Relaxed structures: R-3c Zr3O(11-23) on Fm-3m TaN(100)

1 cell of Zr3O(11-23) on 6 of TaN(100), with [01-1-1] along [011]; the film is strained by +2.9% and −2.6% in the plane and +0.1% along its normal. The learned potential PET-MAD placed the film on the substrate, for up to three pairs of terminations. DFT then relaxed up to 6 Å on each side of the interface, with the rest of the substrate held and the rest of the film rigid, and the same atoms of each slab alone.

The interface (36 N, 10 O, 36 Ta and 30 Zr atoms), relaxed in r2SCAN+rVV10:
112
Lattice="-6.2063 0 0 -3.1032 -9.3095 0 0 0 38.4" pbc="T T F"
N -6.484 -6.307 6.889
N -3.381 -6.307 6.889
N -6.484 -3.204 6.889
N -3.381 -3.204 6.889
N -3.381 -0.101 6.889
N -0.277 -0.101 6.889
Ta -8.037 -7.862 7.25
Ta -4.934 -7.862 7.25
Ta -4.934 -4.759 7.25
Ta -1.831 -4.759 7.25
Ta -4.934 -1.655 7.25
Ta -1.831 -1.655 7.25
Ta -6.444 -6.285 9.175
Ta -3.341 -6.285 9.175
Ta -6.444 -3.182 9.175
Ta -3.341 -3.182 9.175
Ta -3.341 -0.079 9.175
Ta -0.238 -0.079 9.175
N -7.995 -7.833 9.427
N -4.892 -7.833 9.427
N -4.892 -4.73 9.427
N -1.789 -4.73 9.427
N -4.892 -1.627 9.427
N -1.789 -1.627 9.427
N -6.507 -6.299 11.43
N -3.404 -6.299 11.43
N -6.507 -3.196 11.43
N -3.404 -3.196 11.43
N -3.404 -0.093 11.43
N -0.301 -0.093 11.43
Ta -8.05 -7.848 11.642
Ta -4.947 -7.848 11.642
Ta -4.947 -4.745 11.642
Ta -1.844 -4.745 11.642
Ta -4.947 -1.641 11.642
Ta -1.844 -1.641 11.642
Ta -3.38 -9.287 13.636
Ta -3.097 -6.228 13.615
Ta -6.216 -3.119 13.62
Ta -3.36 -3.048 13.638
Ta -3.122 -0.027 13.632
Ta -6.472 -6.18 13.652
N -4.752 -4.769 13.838
N -7.87 -7.887 13.855
N -4.811 -7.625 13.854
N -1.706 -4.518 13.866
N -1.656 -1.663 13.876
N -4.82 -1.411 13.857
N -6.269 -3.13 15.824
N -3.347 -3.116 15.801
N -6.298 -9.286 15.927
N -6.463 -6.238 15.888
N -3.151 -6.195 15.876
N -0.27 -0.039 15.867
Ta -4.792 -7.667 16.042
Ta -4.807 -4.764 16.036
Ta -7.998 -7.871 16.066
Ta -1.702 -4.549 16.081
Ta -1.721 -1.644 16.072
Ta -4.826 -1.525 16.102
Ta -3.201 -3.152 18.042
Ta -6.435 -3.08 18.044
Ta -3.332 -6.156 18.124
Ta -6.229 -6.13 18.065
Ta -3.313 -0.146 18.145
Ta -0.041 -0.038 18.129
N -4.84 -7.888 18.171
N -7.854 -7.632 18.173
N -4.812 -4.507 18.223
N -1.676 -4.749 18.321
N -1.672 -1.55 18.445
N -4.833 -0.567 19.54
O -6.381 -6.124 20.333
Zr -7.964 -7.831 20.398
Zr -4.835 -7.799 20.39
Zr -4.805 -4.512 20.4
Zr -1.725 -4.49 20.55
Zr -3.385 -1.685 20.694
Zr -6.414 -1.456 20.792
O -3.318 -3.823 21.873
Zr -6.383 -6.309 22.835
Zr -5.117 -3.191 23.034
Zr -4.377 -0.153 23.049
O -6.313 -1.352 23.101
Zr -2.015 -2.593 23.245
Zr -4.345 -8.756 23.312
Zr -3.23 -5.675 23.273
O -6.207 -8.121 24.324
Zr -8.146 -7.596 25.381
Zr -7.211 -4.516 25.435
Zr -6.147 -1.441 25.378
O -3.011 -5.668 25.602
Zr -5.022 -6.82 25.767
Zr -4.087 -3.737 25.82
Zr -2.986 -0.589 25.826
O -5.99 -3.165 26.851
Zr -3.9 -8.802 27.904
Zr -2.836 -5.705 27.878
Zr -1.683 -2.583 27.861
O -2.779 -0.667 28.073
Zr -6.988 -8.064 28.287
Zr -5.845 -4.929 28.293
Zr -4.759 -1.863 28.263
O -2.701 -7.474 29.286
Zr -4.613 -6.888 30.281
Zr -2.635 -0.782 30.347
Zr -3.747 -3.8 30.518
Zr -7.69 -6.163 30.593
Zr -5.666 -0.005 30.572
O -5.753 -5.03 30.715
Zr -6.885 -3.144 30.755
O -2.477 -2.465 31.549

The strained slab of R-3c Zr3O(11-23) alone (10 O and 30 Zr atoms), relaxed in r2SCAN+rVV10:
40
Lattice="-6.2063 0 0 -3.1032 -9.3095 0 0 0 25.6" pbc="T T F"
O -6.613 -6.457 7.25
Zr -4.634 -5.352 7.329
Zr -3.587 -2.245 7.255
Zr -5.666 -8.455 7.362
Zr -0.517 -1.45 7.646
Zr -8.726 -7.583 7.697
Zr -1.554 -4.62 7.661
O -3.439 -3.989 8.641
Zr -5.367 -3.386 9.64
Zr -6.428 -6.538 9.677
Zr -4.394 -0.321 9.7
O -6.437 -1.451 9.875
Zr -2.239 -2.619 10.019
Zr -4.401 -8.843 10.121
Zr -3.284 -5.677 10.115
O -6.319 -8.274 11.143
Zr -8.226 -7.693 12.143
Zr -6.227 -1.538 12.14
Zr -7.291 -4.613 12.197
O -3.092 -5.764 12.363
Zr -5.103 -6.916 12.529
Zr -4.167 -3.834 12.582
Zr -3.067 -0.686 12.587
O -6.071 -3.261 13.613
Zr -2.917 -5.802 14.64
Zr -1.763 -2.679 14.623
Zr -3.98 -8.898 14.666
O -2.859 -0.764 14.835
Zr -7.068 -8.161 15.048
Zr -4.839 -1.96 15.025
Zr -5.925 -5.026 15.054
O -2.781 -7.57 16.048
Zr -4.693 -6.984 17.043
Zr -2.715 -0.878 17.109
Zr -3.827 -3.897 17.28
Zr -5.746 -0.102 17.333
Zr -7.77 -6.259 17.355
O -5.834 -5.127 17.477
Zr -6.966 -3.241 17.517
O -2.557 -2.562 18.311

The interface (36 N, 10 O, 36 Ta and 30 Zr atoms), relaxed in r2SCAN+rVV10:
112
Lattice="-6.2063 0 0 -3.1032 -9.3095 0 0 0 38.4" pbc="T T F"
N -6.484 -6.307 7.284
N -3.381 -6.307 7.284
N -6.484 -3.204 7.284
N -3.381 -3.204 7.284
N -3.381 -0.101 7.284
N -0.277 -0.101 7.284
Ta -8.037 -7.862 7.646
Ta -4.934 -7.862 7.646
Ta -4.934 -4.759 7.646
Ta -1.831 -4.759 7.646
Ta -4.934 -1.655 7.646
Ta -1.831 -1.655 7.646
Ta -6.444 -6.285 9.571
Ta -3.341 -6.285 9.571
Ta -6.444 -3.182 9.571
Ta -3.341 -3.182 9.571
Ta -3.341 -0.079 9.571
Ta -0.238 -0.079 9.571
N -7.995 -7.833 9.822
N -4.892 -7.833 9.822
N -4.892 -4.73 9.822
N -1.789 -4.73 9.822
N -4.892 -1.627 9.822
N -1.789 -1.627 9.822
N -6.507 -6.299 11.825
N -3.404 -6.299 11.825
N -6.507 -3.196 11.825
N -3.404 -3.196 11.825
N -3.404 -0.093 11.825
N -0.301 -0.093 11.825
Ta -8.05 -7.848 12.037
Ta -4.947 -7.848 12.037
Ta -4.947 -4.745 12.037
Ta -1.844 -4.745 12.037
Ta -4.947 -1.641 12.037
Ta -1.844 -1.641 12.037
Ta -6.503 -9.278 14.026
Ta -6.237 -6.237 14.018
Ta -3.393 -6.183 14.041
Ta -6.535 -3.083 14.03
Ta -3.154 -3.141 14.02
Ta -0.04 -0.013 14.033
N -1.692 -4.788 14.25
N -4.852 -4.527 14.241
N -4.808 -1.669 14.246
N -4.792 -7.873 14.277
N -7.942 -7.625 14.271
N -1.745 -1.419 14.259
N -6.479 -3.107 16.21
N -3.215 -3.135 16.156
N -3.225 -9.295 16.313
N -3.343 -6.265 16.342
N -6.285 -6.172 16.268
N -3.411 -0.055 16.275
Ta -4.831 -4.61 16.431
Ta -4.928 -7.867 16.475
Ta -7.851 -7.677 16.487
Ta -1.723 -4.711 16.514
Ta -4.856 -1.686 16.476
Ta -1.79 -1.507 16.461
Ta -3.276 -3.053 18.35
Ta -6.288 -3.11 18.428
Ta -3.151 -0.058 18.516
Ta -0.278 -0.11 18.476
N -7.979 -7.902 18.595
N -4.79 -7.657 18.627
Ta -6.504 -6.192 18.558
Ta -3.239 -6.081 18.575
N -4.814 -4.636 18.73
N -4.837 -1.45 18.749
N -1.695 -1.678 18.76
N -7.984 -5.625 19.982
O -3.239 -3.003 20.363
O -0.125 -0.07 20.749
Zr -7.882 -7.74 20.82
Zr -4.802 -7.717 20.936
Zr -4.817 -1.736 20.991
Zr -1.693 -1.716 21.034
Zr -6.311 -4.825 21.087
Zr -3.164 -4.742 21.456
O -6.373 -7.131 22.344
Zr -0.12 -0.26 23.389
Zr -1.167 -3.455 23.541
Zr -8.132 -6.53 23.591
Zr -6.265 -9.017 23.709
Zr -5.069 -5.924 23.735
O -3.137 -4.69 23.666
Zr -4.268 -2.759 23.891
O -6.142 -2.119 24.855
Zr -2.984 -4.762 25.899
Zr -1.88 -1.607 25.903
Zr -4.048 -7.837 25.957
O -6.055 -8.988 26.123
Zr -7.13 -7.058 26.341
Zr -6.03 -3.91 26.347
Zr -4.962 -0.831 26.288
O -2.832 -6.474 27.352
Zr -5.867 -9.056 28.375
Zr -4.758 -5.917 28.378
Zr -3.802 -2.829 28.449
O -5.807 -3.997 28.607
Zr -8.898 -8.207 28.813
Zr -7.83 -5.137 28.782
Zr -6.891 -2.06 28.839
O -2.609 -1.452 29.819
Zr -4.539 -0.86 30.797
Zr -6.694 -7.132 30.864
Zr -5.582 -4.011 30.865
Zr -1.437 -0.065 31.119
O -8.784 -8.295 31.198
Zr -3.535 -6.304 31.152
Zr -2.458 -3.219 31.199

The strained slab of R-3c Zr3O(11-23) alone (10 O and 30 Zr atoms), relaxed in r2SCAN+rVV10:
40
Lattice="-6.2063 0 0 -3.1032 -9.3095 0 0 0 25.6" pbc="T T F"
O -3.568 -2.828 7.306
Zr -5.325 -2.064 8.068
O -0.322 -0.221 8.094
Zr -7.664 -8.395 8.197
Zr -6.54 -5.243 8.309
Zr -2.289 -1.494 8.287
Zr -4.604 -7.764 8.517
Zr -3.437 -4.516 8.486
O -6.437 -7.145 9.539
Zr -8.344 -6.553 10.55
Zr -1.282 -3.478 10.554
Zr -0.177 -0.346 10.557
O -3.255 -4.655 10.746
Zr -6.325 -8.943 10.943
Zr -5.223 -5.854 10.944
Zr -4.383 -2.754 10.977
O -6.259 -2.151 11.988
Zr -3.066 -4.752 13.013
Zr -1.962 -1.597 13.016
Zr -4.13 -7.827 13.07
O -6.137 -8.978 13.236
Zr -5.045 -0.821 13.402
Zr -7.212 -7.048 13.455
Zr -6.112 -3.9 13.46
O -2.914 -6.465 14.465
Zr -5.95 -9.047 15.488
Zr -4.84 -5.907 15.491
Zr -3.884 -2.819 15.563
O -5.889 -3.987 15.72
Zr -2.774 -8.197 15.927
Zr -7.912 -5.127 15.896
Zr -0.767 -2.05 15.953
O -2.691 -1.442 16.932
Zr -4.622 -0.85 17.91
Zr -6.776 -7.122 17.977
Zr -5.664 -4.001 17.979
Zr -1.519 -0.055 18.233
O -8.866 -8.285 18.311
Zr -3.617 -6.294 18.265
Zr -2.54 -3.209 18.313
